Relaxed surfaces of CaTaN2 (R-3m)

Miller indices refer to the conventional cell with roughly a = 3.1 Å, c = 16.7 Å. A slab's termination, or an adsorbate's site, needn't be the most stable one. Unless it was free, the lattice is the bulk crystal's, which may come from another functional.

A (10-14) slab (4 Ca, 8 N and 4 Ta atoms), relaxed in RPBE:
16
Lattice="3.1968 0 0 0 6.7194 0 0 0 22.1915" pbc="T T F"
Ca 1.598 2.117 7.482
N 0 4.125 7.546
N 0 0.248 7.671
Ta 1.598 5.517 7.862
N 1.598 5.53 9.822
N 1.598 1.868 9.928
Ta 0 0.424 10.031
Ca 0 3.614 9.966
Ta 1.598 1.733 12.16
Ca 1.598 5.262 12.225
N 0 0.289 12.264
N 0 3.346 12.369
Ta 0 3.359 14.329
N 1.598 1.908 14.52
N 1.598 4.751 14.646
Ca 0 0.04 14.709

A (10-14) slab with N added as an adsorbate (8 Ca, 17 N and 8 Ta atoms), relaxed in RPBE with the first 16 atoms held:
33
Lattice="6.3935 0 0 0 6.7194 0 0 0 22.1915" pbc="T T F"
Ca 1.598 2.117 6.232
Ca 4.795 2.117 6.232
N 0 4.125 6.296
N 3.197 4.125 6.296
N 0 0.248 6.421
N 3.197 0.248 6.421
Ta 1.598 5.517 6.612
Ta 4.795 5.517 6.612
N 1.598 5.53 8.572
N 4.795 5.53 8.572
N 1.598 1.868 8.678
N 4.795 1.868 8.678
Ca 0 3.614 8.716
Ca 3.197 3.614 8.716
Ta 0 0.424 8.781
Ta 3.197 0.424 8.781
Ta 4.794 1.761 10.887
N 0.004 0.302 11.004
N 3.192 0.302 11.005
Ta 1.597 1.756 10.965
Ca 1.599 5.222 10.98
Ca 4.795 5.235 11.007
N 3.212 3.33 11.151
N 6.38 3.33 11.15
N 1.594 1.835 13.142
Ta 3.209 3.375 13.2
Ta 6.389 3.371 13.2
N 1.595 4.963 13.198
N 4.794 1.944 13.285
N 4.791 4.761 13.436
Ca 3.204 0.076 13.459
Ca 6.376 0.074 13.457
N 1.6 4.183 14.422

A (10-14) slab with N added as an adsorbate (8 Ca, 17 N and 8 Ta atoms), relaxed in RPBE with the first 16 atoms held:
33
Lattice="6.3935 0 0 0 6.7194 0 0 0 22.1915" pbc="T T F"
Ca 1.598 2.117 6.232
Ca 4.795 2.117 6.232
N 0 4.125 6.296
N 3.197 4.125 6.296
N 0 0.248 6.421
N 3.197 0.248 6.421
Ta 1.598 5.517 6.612
Ta 4.795 5.517 6.612
N 1.598 5.53 8.572
N 4.795 5.53 8.572
N 1.598 1.868 8.678
N 4.795 1.868 8.678
Ca 0 3.614 8.716
Ca 3.197 3.614 8.716
Ta 0 0.424 8.781
Ta 3.197 0.424 8.781
N 0 0.346 10.908
N 3.196 0.399 10.962
N 3.196 3.308 11.049
Ta 1.675 1.853 11.055
Ta 4.719 1.853 11.055
Ca 1.658 5.271 11.088
Ca 4.735 5.271 11.089
N -0.001 3.435 11.161
N 1.535 1.884 13.102
N 4.861 1.884 13.102
Ta 0 3.492 13.155
Ca 0.001 0.063 13.471
N 1.518 4.783 13.521
N 4.876 4.784 13.523
Ta 3.196 3.447 13.686
Ca 3.199 0.518 14.345
N 3.195 2.614 15.284
